Relaxed point defects in NbRe (Pm-3m)

Each is one defect in a periodic cell, named by the atoms that it adds and removes. Nearby atoms may have rearranged, and its site needn't be the most stable one. Unless it was free, the lattice is the bulk crystal's, which may come from another functional.

One interstitial H atom (HNb4Re4), relaxed in r2SCAN with the lattice free:
9
Lattice="-3.2182 -3.212 -3.2168 -3.2182 -3.212 3.2168 -3.2182 3.212 3.2168" pbc="T T T"
Re -4.774 -4.744 -1.642
Nb -6.379 -3.14 -0.025
Nb -3.169 -3.14 -0.025
H -4.774 0.072 0.988
Re -7.992 -4.749 1.575
Re -4.774 -4.686 1.589
Re -4.774 -1.595 1.589
Nb -6.35 -3.14 3.164
Nb -3.199 -3.14 3.164
